Relaxed structures from a DFT study of these cases:
- tetrakis(dimethylamido)hafnium adsorbed on a full inhibitor layer of acetic acid (bound by AcOH → C2H3O2* + ½ H2; 5.6 per nm²) on bare TiN(100)
- the reaction Hf(NMe2)4 → C8H23HfN4* + H* (by C-H scission, on the surface's metal atoms; Hf(NMe2)4 = tetrakis(dimethylamido)hafnium) at a full inhibitor layer of acetic acid (bound by AcOH → C2H3O2* + ½ H2; 5.6 per nm²) on bare TiN(100)
- the reaction [C2H3O2]* + Hf(NMe2)4 → NMe2* + [C2H3O2]Hf(NMe2)3* (Hf(NMe2)4 = tetrakis(dimethylamido)hafnium) at a full inhibitor layer of acetic acid (bound by AcOH → C2H3O2* + ½ H2; 5.6 per nm²) on bare TiN(100)
- tetrakis(dimethylamido)hafnium adsorbed on a full inhibitor layer of acetic acid (bound by AcOH → C2H3O2* + ½ H2; 5.6 per nm²), less one molecule per cell, on bare TiN(100)
- the reaction [C2H3O2]* + Hf(NMe2)4 → NMe2* + [C2H3O2]Hf(NMe2)3* (Hf(NMe2)4 = tetrakis(dimethylamido)hafnium) at a full inhibitor layer of acetic acid (bound by AcOH → C2H3O2* + ½ H2; 5.6 per nm²), less one molecule per cell, on bare TiN(100)

They can include metastable forms and reference structures, such as a clean host or a free molecule. Learned potentials proposed many of the starting structures, and made any amorphous part.

A slab (C26H51HfN84O18Ti80), relaxed in r2SCAN+rVV10 with the first 80 atoms held:
260
Lattice="13.3585 0 0 0 13.3585 0 0 0 27.5" pbc="T T F"
N 0 0 6
N 6.679 0 6
Ti 4.676 0.668 6
Ti 11.355 0.668 6
N 2.672 1.336 6
N 9.351 1.336 6
Ti 0.668 2.004 6
Ti 7.347 2.004 6
N 5.343 2.672 6
N 12.023 2.672 6
Ti 3.34 3.34 6
Ti 10.019 3.34 6
N 1.336 4.008 6
N 8.015 4.008 6
Ti 6.011 4.676 6
Ti 12.691 4.676 6
N 4.008 5.343 6
N 10.687 5.343 6
Ti 2.004 6.011 6
Ti 8.683 6.011 6
N 0 6.679 6
N 6.679 6.679 6
Ti 4.676 7.347 6
Ti 11.355 7.347 6
N 2.672 8.015 6
N 9.351 8.015 6
Ti 0.668 8.683 6
Ti 7.347 8.683 6
N 5.343 9.351 6
N 12.023 9.351 6
Ti 3.34 10.019 6
Ti 10.019 10.019 6
N 1.336 10.687 6
N 8.015 10.687 6
Ti 6.011 11.355 6
Ti 12.691 11.355 6
N 4.008 12.023 6
N 10.687 12.023 6
Ti 2.004 12.691 6
Ti 8.683 12.691 6
Ti 0 0 8.112
Ti 6.679 0 8.112
N 4.676 0.668 8.112
N 11.355 0.668 8.112
Ti 2.672 1.336 8.112
Ti 9.351 1.336 8.112
N 0.668 2.004 8.112
N 7.347 2.004 8.112
Ti 5.343 2.672 8.112
Ti 12.023 2.672 8.112
N 3.34 3.34 8.112
N 10.019 3.34 8.112
Ti 1.336 4.008 8.112
Ti 8.015 4.008 8.112
N 6.011 4.676 8.112
N 12.691 4.676 8.112
Ti 4.008 5.343 8.112
Ti 10.687 5.343 8.112
N 2.004 6.011 8.112
N 8.683 6.011 8.112
Ti 0 6.679 8.112
Ti 6.679 6.679 8.112
N 4.676 7.347 8.112
N 11.355 7.347 8.112
Ti 2.672 8.015 8.112
Ti 9.351 8.015 8.112
N 0.668 8.683 8.112
N 7.347 8.683 8.112
Ti 5.343 9.351 8.112
Ti 12.023 9.351 8.112
N 3.34 10.019 8.112
N 10.019 10.019 8.112
Ti 1.336 10.687 8.112
Ti 8.015 10.687 8.112
N 6.011 11.355 8.112
N 12.691 11.355 8.112
Ti 4.008 12.023 8.112
Ti 10.687 12.023 8.112
N 2.004 12.691 8.112
N 8.683 12.691 8.112
Ti 11.366 0.65 10.241
Ti 4.675 0.67 10.221
N 9.354 1.33 10.242
Ti 0.675 2.008 10.228
Ti 7.339 1.997 10.217
N 5.345 2.672 10.25
N 12.023 2.672 10.245
Ti 3.346 3.348 10.222
Ti 10.018 3.357 10.235
Ti 6.019 4.675 10.211
Ti 2 6.013 10.23
Ti 8.682 6.005 10.223
Ti 11.358 7.338 10.232
Ti 4.666 7.357 10.224
Ti 0.666 8.687 10.231
Ti 7.346 8.68 10.227
Ti 3.339 10.022 10.234
Ti 10.016 10.015 10.225
Ti 6.01 11.353 10.215
Ti 12.69 11.356 10.22
N 4.005 12.024 10.25
Ti 2.001 12.699 10.222
Ti 8.677 12.67 10.234
N 0.003 0.003 10.254
N 2.674 1.343 10.252
N 1.337 4.01 10.263
N 8.016 4.001 10.25
Ti 12.697 4.685 10.252
N 4.009 5.349 10.252
N 10.689 5.344 10.261
N 0.002 6.682 10.264
N 6.676 6.68 10.252
N 2.667 8.02 10.261
N 9.351 8.009 10.259
N 12.02 9.349 10.258
N 5.341 9.352 10.258
N 1.337 10.691 10.257
N 8.013 10.68 10.253
N 10.684 12.018 10.257
N 6.679 13.355 10.255
Ti 9.352 1.314 12.23
N 6.016 4.673 12.245
N 6.009 11.353 12.246
N 12.688 11.358 12.249
N 4.67 0.701 12.282
N 0.652 1.998 12.308
N 7.364 1.968 12.292
Ti 12.016 2.676 12.259
N 3.378 3.358 12.282
N 2.019 5.993 12.295
N 8.651 5.989 12.287
N 4.659 7.377 12.29
N 11.375 7.358 12.306
N 7.353 8.647 12.288
N 0.655 8.719 12.297
N 9.989 9.994 12.291
N 2.031 12.716 12.284
Ti 13.357 0.001 12.366
N 11.351 0.666 12.381
Ti 2.679 1.356 12.359
Ti 5.367 2.678 12.356
N 10.014 3.326 12.359
Ti 1.35 4.002 12.377
Ti 8.02 3.991 12.358
N 12.695 4.673 12.39
Ti 4.016 5.347 12.352
Ti 10.683 5.347 12.376
Ti 0.006 6.676 12.384
Ti 6.67 6.665 12.356
Ti 2.662 8.033 12.377
Ti 9.344 7.997 12.372
Ti 5.344 9.358 12.369
Ti 12.017 9.356 12.368
N 3.34 10.029 12.364
Ti 1.337 10.705 12.37
Ti 8.014 10.677 12.362
Ti 4.002 12.034 12.351
Ti 10.685 12.016 12.372
N 8.679 12.684 12.371
Ti 6.667 13.346 12.365
O 2.65 1.699 14.39
O 5.695 2.841 14.408
O 1.686 3.729 14.402
O 7.725 3.81 14.377
O 4.302 5.558 14.376
O 10.414 5.64 14.385
O 6.315 6.558 14.397
O 0.317 6.883 14.391
O 9.413 7.649 14.401
O 2.328 7.886 14.397
O 5.708 9.498 14.397
O 11.822 9.655 14.391
O 7.734 10.472 14.378
O 1.21 11.046 14.387
O 10.82 11.664 14.384
O 4.252 12.235 14.368
O 0.213 13.057 14.372
O 6.277 13.203 14.38
H 11.516 2.909 14.519
C 5.235 6.194 14.946
C 5.229 12.782 14.949
H 13.162 2.328 14.98
C 2.32 2.784 14.953
C 6.723 3.315 14.972
C 9.81 6.586 14.964
C 1.303 7.42 14.973
C 6.756 9.922 14.962
C 11.253 10.628 14.965
C 0.785 12.091 14.957
H 9.49 1.323 15.085
C 12.125 2.417 15.315
H 11.746 1.388 15.408
H 9.064 13.012 15.525
H 7.885 0.951 15.732
C 8.95 0.706 15.816
H 12.147 5.101 15.766
H 3.821 3.219 16.338
H 4.461 7.542 16.337
C 2.758 2.963 16.377
H 0.299 4.431 16.357
C 9.513 6.432 16.429
C 5.005 6.593 16.374
C 6.876 9.743 16.448
C 11.042 10.542 16.448
C 0.998 12.226 16.434
C 5.125 12.968 16.435
C 6.78 3.327 16.474
C 12.579 4.469 16.548
H 8.426 6.432 16.542
C 1.264 7.485 16.472
H 4.703 0.604 16.605
N 11.989 3.148 16.555
H 7.445 8.823 16.614
H 10.082 10.039 16.602
H 1.955 12.74 16.564
H 7.778 3.026 16.799
H 6.619 4.35 16.823
H 9.924 5.502 16.819
H 0.236 7.441 16.827
H 1.765 8.388 16.82
H 2.647 2.031 16.93
H 6.023 2.676 16.909
H 2.215 3.77 16.865
H 4.38 5.861 16.885
H 1.804 6.619 16.864
H 5.943 6.751 16.903
H 5.898 9.643 16.915
H 11.823 9.947 16.92
H 7.437 10.57 16.883
H 1.067 11.248 16.909
H 10.986 11.54 16.884
H 4.456 12.227 16.869
H 0.215 12.839 16.883
H 6.109 12.928 16.898
H 9.907 7.288 16.98
N 9.457 0.97 17.147
H 12.41 4.949 17.516
Hf 11.008 2.032 17.91
H 8.701 12.543 18.018
C 8.693 0.277 18.164
H 7.642 0.605 18.18
H 0.584 2.247 18.598
H 1.161 0.581 18.762
N 12.413 0.827 18.82
C 0.393 1.295 19.105
H 8.238 3.085 19.055
H 12.851 12.131 19.096
H 9.1 0.476 19.167
H 11.143 12.565 19.241
N 10.302 3.318 19.325
H 8.732 4.725 19.506
C 12.158 12.912 19.453
C 8.941 3.654 19.667
H 12.282 3.714 19.913
H 11.186 5.097 20.065
H 0.557 1.445 20.185
C 11.256 4.002 20.171
H 12.272 12.964 20.549
H 8.719 3.438 20.726
H 11.107 3.763 21.236

A slab (C26H51HfN84O18Ti80), relaxed in r2SCAN+rVV10 with the first 80 atoms held:
260
Lattice="13.3585 0 0 0 13.3585 0 0 0 27.5" pbc="T T F"
N 0 0 6
N 6.679 0 6
Ti 4.676 0.668 6
Ti 11.355 0.668 6
N 2.672 1.336 6
N 9.351 1.336 6
Ti 0.668 2.004 6
Ti 7.347 2.004 6
N 5.343 2.672 6
N 12.023 2.672 6
Ti 3.34 3.34 6
Ti 10.019 3.34 6
N 1.336 4.008 6
N 8.015 4.008 6
Ti 6.011 4.676 6
Ti 12.691 4.676 6
N 4.008 5.343 6
N 10.687 5.343 6
Ti 2.004 6.011 6
Ti 8.683 6.011 6
N 0 6.679 6
N 6.679 6.679 6
Ti 4.676 7.347 6
Ti 11.355 7.347 6
N 2.672 8.015 6
N 9.351 8.015 6
Ti 0.668 8.683 6
Ti 7.347 8.683 6
N 5.343 9.351 6
N 12.023 9.351 6
Ti 3.34 10.019 6
Ti 10.019 10.019 6
N 1.336 10.687 6
N 8.015 10.687 6
Ti 6.011 11.355 6
Ti 12.691 11.355 6
N 4.008 12.023 6
N 10.687 12.023 6
Ti 2.004 12.691 6
Ti 8.683 12.691 6
Ti 0 0 8.112
Ti 6.679 0 8.112
N 4.676 0.668 8.112
N 11.355 0.668 8.112
Ti 2.672 1.336 8.112
Ti 9.351 1.336 8.112
N 0.668 2.004 8.112
N 7.347 2.004 8.112
Ti 5.343 2.672 8.112
Ti 12.023 2.672 8.112
N 3.34 3.34 8.112
N 10.019 3.34 8.112
Ti 1.336 4.008 8.112
Ti 8.015 4.008 8.112
N 6.011 4.676 8.112
N 12.691 4.676 8.112
Ti 4.008 5.343 8.112
Ti 10.687 5.343 8.112
N 2.004 6.011 8.112
N 8.683 6.011 8.112
Ti 0 6.679 8.112
Ti 6.679 6.679 8.112
N 4.676 7.347 8.112
N 11.355 7.347 8.112
Ti 2.672 8.015 8.112
Ti 9.351 8.015 8.112
N 0.668 8.683 8.112
N 7.347 8.683 8.112
Ti 5.343 9.351 8.112
Ti 12.023 9.351 8.112
N 3.34 10.019 8.112
N 10.019 10.019 8.112
Ti 1.336 10.687 8.112
Ti 8.015 10.687 8.112
N 6.011 11.355 8.112
N 12.691 11.355 8.112
Ti 4.008 12.023 8.112
Ti 10.687 12.023 8.112
N 2.004 12.691 8.112
N 8.683 12.691 8.112
Ti 4.675 0.671 10.22
Ti 11.366 0.65 10.24
N 9.354 1.331 10.241
Ti 0.674 2.007 10.227
Ti 7.339 1.998 10.215
N 5.345 2.672 10.249
N 12.022 2.672 10.246
Ti 3.346 3.348 10.221
Ti 10.017 3.358 10.234
Ti 6.019 4.675 10.211
Ti 2 6.012 10.229
Ti 8.681 6.004 10.223
Ti 11.359 7.338 10.23
Ti 4.666 7.356 10.223
Ti 0.666 8.687 10.229
Ti 7.346 8.68 10.225
Ti 3.34 10.022 10.233
Ti 10.016 10.015 10.223
Ti 6.011 11.353 10.215
Ti 12.69 11.356 10.219
Ti 2.002 12.699 10.221
Ti 8.677 12.67 10.232
N 0.003 0.002 10.255
N 2.675 1.343 10.251
N 1.337 4.009 10.263
N 8.016 4.001 10.251
Ti 12.697 4.685 10.252
N 4.009 5.349 10.252
N 10.689 5.345 10.262
N 0.003 6.682 10.264
N 6.675 6.68 10.252
N 2.667 8.02 10.26
N 9.351 8.009 10.256
N 12.02 9.349 10.258
N 5.341 9.352 10.257
N 1.338 10.691 10.256
N 8.013 10.679 10.253
N 4.006 12.025 10.25
N 10.684 12.018 10.256
N 6.679 13.355 10.254
Ti 9.351 1.313 12.23
N 6.015 4.673 12.245
N 6.009 11.353 12.244
N 12.689 11.358 12.247
N 4.67 0.701 12.281
N 0.652 1.998 12.305
N 7.363 1.969 12.29
Ti 12.014 2.679 12.259
N 3.377 3.358 12.283
N 2.019 5.992 12.294
N 8.65 5.99 12.288
N 4.66 7.377 12.289
N 11.376 7.359 12.303
N 7.353 8.648 12.286
N 0.655 8.719 12.297
N 9.989 9.996 12.288
N 2.032 12.715 12.283
Ti 13.356 0.001 12.367
N 11.351 0.667 12.382
Ti 2.681 1.355 12.357
Ti 5.365 2.678 12.354
N 10.014 3.328 12.36
Ti 1.351 4.001 12.377
Ti 8.02 3.989 12.361
N 12.694 4.673 12.391
Ti 4.016 5.348 12.353
Ti 10.681 5.351 12.378
Ti 0.007 6.676 12.384
Ti 6.671 6.664 12.356
Ti 2.662 8.035 12.376
Ti 9.342 8.001 12.364
Ti 5.345 9.357 12.369
Ti 12.018 9.356 12.367
N 3.34 10.029 12.362
Ti 1.338 10.704 12.367
Ti 8.014 10.678 12.363
Ti 4.004 12.034 12.353
Ti 10.685 12.016 12.372
N 8.679 12.685 12.371
Ti 6.669 13.348 12.364
O 2.644 1.691 14.391
O 5.689 2.837 14.404
O 1.675 3.719 14.404
O 7.721 3.8 14.384
O 4.305 5.557 14.377
O 10.417 5.662 14.39
O 6.318 6.556 14.394
O 0.321 6.877 14.393
O 9.415 7.673 14.389
O 2.33 7.884 14.396
O 5.706 9.496 14.395
O 11.827 9.655 14.39
O 7.731 10.472 14.379
O 1.219 11.045 14.382
O 10.829 11.667 14.381
O 4.259 12.239 14.37
O 0.22 13.057 14.375
O 6.285 13.208 14.378
H 11.425 2.918 14.58
H 13.107 2.364 14.93
C 5.24 6.19 14.946
C 5.237 12.789 14.95
C 2.306 2.771 14.956
C 6.713 3.311 14.973
C 9.824 6.62 14.961
C 1.31 7.41 14.973
C 6.752 9.921 14.961
C 11.265 10.633 14.963
C 0.811 12.096 14.952
H 9.614 1.048 15.123
C 12.089 2.426 15.327
H 11.742 1.384 15.416
H 8.989 12.852 15.676
H 7.967 0.925 15.766
C 8.996 0.57 15.892
H 12.08 5.096 15.857
H 3.744 3.36 16.346
H 0.282 4.446 16.3
C 2.73 2.953 16.384
C 9.549 6.494 16.432
C 5.019 6.576 16.38
H 4.443 7.506 16.356
C 6.87 9.746 16.448
C 11.067 10.557 16.448
C 1.07 12.25 16.418
C 5.136 12.982 16.434
C 6.76 3.318 16.476
C 1.278 7.46 16.473
H 1.966 12.872 16.51
H 4.742 0.63 16.6
N 12.023 3.118 16.599
C 12.583 4.452 16.585
H 8.464 6.447 16.559
H 7.458 8.839 16.619
H 10.111 10.05 16.616
H 7.688 2.847 16.807
H 6.784 4.353 16.825
H 10.004 5.595 16.839
H 0.25 7.468 16.829
H 1.829 8.327 16.834
H 2.756 1.998 16.906
H 5.904 2.804 16.907
H 2.088 3.661 16.903
H 4.426 5.823 16.898
H 1.765 6.557 16.852
H 5.959 6.762 16.895
H 5.892 9.626 16.911
H 11.855 9.97 16.918
H 7.411 10.584 16.885
H 1.263 11.288 16.887
H 11.006 11.558 16.876
H 4.448 12.261 16.871
H 0.246 12.778 16.901
H 6.119 12.922 16.898
H 9.909 7.38 16.957
N 9.514 0.866 17.214
H 12.487 4.898 17.579
Hf 11.124 1.906 17.936
H 8.635 12.534 18.148
C 8.681 0.273 18.242
H 7.647 0.649 18.202
H 9.05 3.925 18.268
H 0.668 2.11 18.664
H 1.244 0.438 18.773
N 12.495 0.686 18.839
C 0.478 1.142 19.136
H 12.9 11.976 19.07
H 9.066 0.502 19.244
H 11.2 12.438 19.234
C 9.385 3.944 19.309
C 12.223 12.76 19.446
N 10.517 3.062 19.501
H 9.635 4.989 19.549
H 8.526 3.66 19.939
H 0.637 1.255 20.22
H 12.346 12.794 20.54
C 10.98 3.079 20.869
H 11.826 2.402 20.994
H 11.301 4.086 21.177
H 10.19 2.768 21.571

A slab (C26H51HfN84O18Ti80), relaxed in r2SCAN+rVV10 with the first 80 atoms held:
260
Lattice="13.3585 0 0 0 13.3585 0 0 0 27.5" pbc="T T F"
N 0 0 6
N 6.679 0 6
Ti 4.676 0.668 6
Ti 11.355 0.668 6
N 2.672 1.336 6
N 9.351 1.336 6
Ti 0.668 2.004 6
Ti 7.347 2.004 6
N 5.343 2.672 6
N 12.023 2.672 6
Ti 3.34 3.34 6
Ti 10.019 3.34 6
N 1.336 4.008 6
N 8.015 4.008 6
Ti 6.011 4.676 6
Ti 12.691 4.676 6
N 4.008 5.343 6
N 10.687 5.343 6
Ti 2.004 6.011 6
Ti 8.683 6.011 6
N 0 6.679 6
N 6.679 6.679 6
Ti 4.676 7.347 6
Ti 11.355 7.347 6
N 2.672 8.015 6
N 9.351 8.015 6
Ti 0.668 8.683 6
Ti 7.347 8.683 6
N 5.343 9.351 6
N 12.023 9.351 6
Ti 3.34 10.019 6
Ti 10.019 10.019 6
N 1.336 10.687 6
N 8.015 10.687 6
Ti 6.011 11.355 6
Ti 12.691 11.355 6
N 4.008 12.023 6
N 10.687 12.023 6
Ti 2.004 12.691 6
Ti 8.683 12.691 6
Ti 0 0 8.112
Ti 6.679 0 8.112
N 4.676 0.668 8.112
N 11.355 0.668 8.112
Ti 2.672 1.336 8.112
Ti 9.351 1.336 8.112
N 0.668 2.004 8.112
N 7.347 2.004 8.112
Ti 5.343 2.672 8.112
Ti 12.023 2.672 8.112
N 3.34 3.34 8.112
N 10.019 3.34 8.112
Ti 1.336 4.008 8.112
Ti 8.015 4.008 8.112
N 6.011 4.676 8.112
N 12.691 4.676 8.112
Ti 4.008 5.343 8.112
Ti 10.687 5.343 8.112
N 2.004 6.011 8.112
N 8.683 6.011 8.112
Ti 0 6.679 8.112
Ti 6.679 6.679 8.112
N 4.676 7.347 8.112
N 11.355 7.347 8.112
Ti 2.672 8.015 8.112
Ti 9.351 8.015 8.112
N 0.668 8.683 8.112
N 7.347 8.683 8.112
Ti 5.343 9.351 8.112
Ti 12.023 9.351 8.112
N 3.34 10.019 8.112
N 10.019 10.019 8.112
Ti 1.336 10.687 8.112
Ti 8.015 10.687 8.112
N 6.011 11.355 8.112
N 12.691 11.355 8.112
Ti 4.008 12.023 8.112
Ti 10.687 12.023 8.112
N 2.004 12.691 8.112
N 8.683 12.691 8.112
Ti 4.678 0.669 10.22
N 9.355 1.328 10.236
Ti 0.65 2.017 10.236
Ti 7.343 2.001 10.211
N 5.345 2.671 10.243
Ti 3.346 3.342 10.219
Ti 10.043 3.342 10.223
N 8.019 4 10.247
Ti 6.008 4.677 10.201
Ti 12.69 4.658 10.241
N 4.006 5.35 10.248
Ti 1.999 6.014 10.227
Ti 8.68 6.002 10.216
N 6.675 6.681 10.246
Ti 11.364 7.34 10.228
Ti 4.664 7.357 10.217
Ti 0.668 8.695 10.234
Ti 7.349 8.683 10.223
N 5.341 9.353 10.248
Ti 3.338 10.025 10.234
Ti 10.015 10.011 10.239
N 1.338 10.696 10.248
Ti 6.009 11.355 10.215
Ti 12.686 11.351 10.23
Ti 2.007 12.703 10.24
Ti 8.682 12.666 10.247
N 6.684 13.355 10.246
N 0.004 0 10.262
Ti 11.372 0.676 10.252
N 2.668 1.343 10.258
N 12.023 2.671 10.261
N 1.339 4.01 10.258
N 10.69 5.344 10.256
N 0.002 6.676 10.261
N 2.666 8.021 10.258
N 9.352 8.006 10.251
N 12.02 9.348 10.253
N 8.014 10.68 10.258
N 4.006 12.027 10.259
N 10.687 12.021 10.27
Ti 9.36 1.322 12.226
N 6.013 4.674 12.235
N 6.011 11.355 12.244
N 4.672 0.702 12.286
N 0.654 2 12.313
N 7.368 1.976 12.284
Ti 5.358 2.675 12.339
N 9.993 3.335 12.295
N 3.381 3.357 12.274
Ti 7.996 3.998 12.341
Ti 4.022 5.354 12.346
N 2.022 5.996 12.286
N 8.647 5.983 12.272
Ti 6.673 6.673 12.344
N 11.373 7.347 12.298
N 4.659 7.375 12.281
Ti 9.346 7.99 12.347
N 7.349 8.647 12.285
N 0.657 8.711 12.313
Ti 5.327 9.349 12.348
Ti 12.032 9.354 12.35
N 9.992 10.004 12.331
Ti 1.338 10.707 12.336
N 12.693 11.356 12.283
Ti 10.688 11.989 12.343
N 2.021 12.726 12.326
Ti 6.694 13.356 12.346
Ti 13.346 13.355 12.314
N 11.355 0.656 12.377
Ti 2.685 1.35 12.359
Ti 1.355 4.002 12.357
N 12.701 4.676 12.362
Ti 10.681 5.342 12.357
Ti 0.006 6.693 12.372
Ti 2.652 8.033 12.375
N 3.344 10.029 12.353
Ti 7.997 10.671 12.371
Ti 4.026 12.042 12.366
N 8.689 12.681 12.393
Ti 12.023 2.682 12.581
O 2.618 1.693 14.398
O 5.655 2.827 14.396
O 1.716 3.751 14.379
O 7.668 3.83 14.377
O 4.323 5.554 14.382
O 10.408 5.608 14.367
O 6.335 6.56 14.379
O 0.342 6.798 14.389
O 9.349 7.584 14.373
O 2.345 7.822 14.408
O 5.612 9.468 14.369
O 11.749 9.483 14.412
O 7.624 10.468 14.402
O 1.389 11.069 14.385
O 4.389 12.277 14.402
O 6.395 13.284 14.371
H 10.187 1.361 14.482
N 11.747 2.781 14.494
O 11.002 11.578 14.684
O 0.097 12.866 14.772
H 12.886 4.503 14.93
C 5.276 6.165 14.945
C 9.776 6.54 14.938
C 10.503 2.27 15.018
C 2.263 2.776 14.956
H 9.698 3.013 14.952
C 6.673 3.309 14.963
C 1.387 7.217 14.967
C 6.626 9.928 14.962
C 11.04 10.316 15.014
C 1.11 12.083 15.045
C 5.351 12.881 14.957
H 9.117 12.75 15.158
C 12.372 3.692 15.438
H 9.285 9.412 15.621
H 2.693 13.161 15.745
H 8.443 0.748 16.075
H 10.587 1.96 16.066
H 13.101 3.166 16.065
H 11.618 4.139 16.096
C 10.155 9.84 16.116
H 0.422 9.972 16.13
C 1.981 12.46 16.187
C 8.901 13.109 16.159
C 2.559 2.914 16.423
C 9.524 6.364 16.41
C 5.116 6.483 16.405
C 1.521 6.914 16.431
C 5.239 13.179 16.428
H 4.574 0.682 16.532
H 3.619 3.17 16.511
C 6.737 3.282 16.467
H 2.156 6.027 16.505
H 4.547 7.415 16.457
C 6.65 9.79 16.46
Hf 11.999 12.713 16.453
H 9.104 5.371 16.573
H 2.525 11.598 16.562
H 8.128 12.446 16.57
H 7.135 8.838 16.694
H 10.647 9.043 16.67
H 6.208 0.078 16.846
H 7.637 2.743 16.773
H 6.833 4.303 16.84
H 8.855 7.131 16.793
H 9.844 10.651 16.768
H 2.388 1.97 16.942
H 5.861 2.806 16.899
H 1.963 3.707 16.869
H 4.546 5.707 16.914
H 10.478 6.41 16.942
H 6.081 6.637 16.882
H 0.552 6.691 16.873
H 5.636 9.76 16.853
H 7.23 10.587 16.921
H 2.017 7.73 16.954
H 4.792 12.344 16.965
H 1.439 12.989 16.964
N 10.069 13.129 17.019
C 0.019 9.917 17.139
H 12.835 8.963 17.215
N 12.501 11.027 17.457
H 11.571 2.266 17.658
H 0.858 9.866 17.85
N 12.771 0.553 17.969
C 9.651 0.214 18.335
H 9.205 1.222 18.297
C 12.357 1.9 18.314
H 13.194 2.612 18.256
H 11.261 9.89 18.738
H 8.878 12.903 18.744
C 11.887 10.793 18.754
H 0.684 12.454 18.821
C 0.356 0.12 18.986
H 10.484 0.245 19.034
H 1.249 0.767 19.013
H 11.262 11.631 19.059
H 11.976 1.941 19.347
H 12.654 10.644 19.527
H 13.262 0.175 19.989
